Relaxed structures from a DFT study of aniline adsorbed on bare θ-TaN(0001), ending in Ta

They can include metastable forms and reference structures, such as a clean host or a free molecule. Learned potentials proposed many of the starting structures, and made any amorphous part.

A slab (C6H7N37Ta48), relaxed in rev-vdW-DF2 with the first 36 atoms held:
98
Lattice="10.1844 0 0 -5.0922 8.8199 0 0 0 30.102" pbc="T T F"
Ta 0 0 5.017
Ta 5.092 0 5.017
Ta 2.546 1.47 5.017
Ta 7.638 1.47 5.017
Ta 0 2.94 5.017
Ta 5.092 2.94 5.017
Ta -2.546 4.41 5.017
Ta 2.546 4.41 5.017
Ta 0 5.88 5.017
Ta 5.092 5.88 5.017
Ta -2.546 7.35 5.017
Ta 2.546 7.35 5.017
N 3.394 0 6.462
N 8.487 0 6.462
N 0.849 1.47 6.462
N 5.941 1.47 6.462
N -1.698 2.94 6.462
N 3.395 2.94 6.462
N 0.849 4.41 6.462
N 5.941 4.41 6.462
N -1.698 5.88 6.462
N 3.394 5.88 6.462
N -4.243 7.35 6.462
N 0.849 7.35 6.462
Ta 0 0 7.907
Ta 5.092 0 7.907
Ta 2.546 1.47 7.907
Ta 7.638 1.47 7.907
Ta 0 2.94 7.907
Ta 5.092 2.94 7.907
Ta -2.546 4.41 7.907
Ta 2.546 4.41 7.907
Ta 0 5.88 7.907
Ta 5.092 5.88 7.907
Ta -2.546 7.35 7.907
Ta 2.546 7.35 7.907
N 3.393 -0.001 9.355
N 8.485 0 9.355
N 0.848 1.468 9.355
N 5.94 1.472 9.354
N -1.699 2.942 9.358
N 3.396 2.938 9.352
N 0.847 4.41 9.352
N 5.943 4.409 9.358
N -1.698 5.877 9.358
N 3.395 5.881 9.352
N 5.94 7.348 9.353
N 0.848 7.351 9.355
Ta 5.088 0.004 10.804
Ta 2.543 1.466 10.802
Ta 7.635 1.474 10.806
Ta 0.002 2.939 10.805
Ta 5.095 2.94 10.801
Ta -2.544 4.41 10.815
Ta 2.544 4.409 10.787
Ta 0.002 5.88 10.806
Ta 5.095 5.879 10.8
Ta -2.549 7.345 10.805
Ta 2.543 7.353 10.802
Ta 5.089 8.815 10.803
N 8.478 0.002 12.225
N 0.845 1.462 12.227
N 5.942 1.463 12.235
N -1.694 2.939 12.237
N 3.385 2.923 12.217
N 0.839 4.41 12.223
N 5.961 4.41 12.242
N -1.692 5.879 12.238
N 3.386 5.896 12.216
N -4.241 7.357 12.232
N 0.845 7.357 12.228
N -1.704 8.817 12.224
Ta 0.015 0.042 13.689
Ta 7.657 1.425 13.69
Ta 2.532 1.458 13.703
Ta -0.042 2.928 13.692
Ta 5.079 2.927 13.707
Ta 2.547 4.412 13.659
Ta -0.038 5.888 13.695
Ta 5.081 5.897 13.704
Ta -2.522 7.395 13.687
Ta 2.531 7.362 13.704
Ta 0.016 8.777 13.692
Ta -2.51 4.409 13.778
C 3.442 5.683 15.449
C 3.438 3.151 15.454
C 5.564 4.417 15.686
H 2.898 2.239 15.843
C 2.647 4.42 15.777
H 2.903 6.6 15.833
C 4.897 3.118 15.862
C 4.901 5.717 15.86
N 7.002 4.412 15.955
H 7.302 3.575 16.464
H -2.875 5.248 16.461
H 5.205 2.457 16.679
H 1.999 4.423 16.657
H 5.21 6.382 16.672

A slab (C6H7N37Ta48), relaxed in vdW-DF2 with the first 36 atoms held:
98
Lattice="10.427 0 0 -5.2135 9.03 0 0 0 30.819" pbc="T T F"
Ta 0 0 5.137
Ta 5.214 0 5.137
Ta 2.606 1.505 5.137
Ta 7.82 1.505 5.137
Ta 0 3.01 5.137
Ta 5.214 3.01 5.137
Ta -2.606 4.515 5.137
Ta 2.606 4.515 5.137
Ta 0 6.02 5.137
Ta 5.213 6.02 5.137
Ta -2.606 7.525 5.137
Ta 2.606 7.525 5.137
N 3.475 0 6.616
N 8.689 0 6.616
N 0.869 1.505 6.616
N 6.083 1.505 6.616
N -1.738 3.01 6.616
N 3.475 3.01 6.616
N 0.869 4.515 6.616
N 6.083 4.515 6.616
N -1.738 6.02 6.616
N 3.475 6.02 6.616
N -4.345 7.525 6.616
N 0.869 7.525 6.616
Ta 0 0 8.095
Ta 5.214 0 8.095
Ta 2.606 1.505 8.095
Ta 7.82 1.505 8.095
Ta 0 3.01 8.095
Ta 5.214 3.01 8.095
Ta -2.606 4.515 8.095
Ta 2.606 4.515 8.095
Ta 0 6.02 8.095
Ta 5.213 6.02 8.095
Ta -2.606 7.525 8.095
Ta 2.606 7.525 8.095
N 3.474 -0.001 9.574
N 0.869 1.504 9.574
N 6.081 1.508 9.573
N -1.74 3.013 9.579
N 3.476 3.011 9.576
N 0.869 4.514 9.575
N 6.083 4.514 9.583
N -1.74 6.016 9.579
N 3.477 6.017 9.576
N 0.869 7.524 9.574
N 6.081 7.521 9.573
N 3.474 9.029 9.574
Ta 5.209 0.003 11.052
Ta 2.606 1.505 11.06
Ta 7.819 1.511 11.058
Ta 0.003 3.01 11.062
Ta 5.215 3.014 11.068
Ta 2.607 4.514 11.06
Ta 7.817 4.515 11.083
Ta 0.003 6.019 11.062
Ta 5.215 6.015 11.068
Ta -2.609 7.518 11.058
Ta 2.606 7.523 11.06
Ta 5.209 9.026 11.053
N 8.677 0 12.495
N 0.87 1.494 12.503
N 6.085 1.495 12.502
N -1.733 3.011 12.519
N 3.469 3.009 12.519
N 0.868 4.514 12.508
N 6.088 4.513 12.542
N -1.733 6.013 12.52
N 3.468 6.019 12.518
N -4.343 7.53 12.502
N 0.87 7.533 12.502
N -1.748 9.026 12.495
Ta 0.02 0.031 13.999
Ta 2.589 1.482 14.023
Ta 7.832 1.454 14.005
Ta 5.206 2.939 14.047
Ta -0.04 3.006 14.016
Ta -0.039 6.019 14.017
Ta 5.204 6.089 14.048
Ta 2.584 7.543 14.023
Ta -2.592 7.572 14.005
Ta 0.022 8.997 13.999
Ta -2.554 4.511 14.139
Ta 2.588 4.513 14.058
C 3.625 3.243 16.042
C 3.626 5.772 16.052
C 2.847 4.508 16.246
C 5.09 3.246 16.322
C 5.09 5.768 16.326
H 3.11 2.353 16.427
C 5.757 4.507 16.356
H 3.111 6.662 16.436
N 7.214 4.508 16.456
H 5.543 2.401 16.825
H 5.544 6.612 16.828
H 7.574 3.676 16.922
H -2.854 5.336 16.927
H 2.06 4.506 16.991
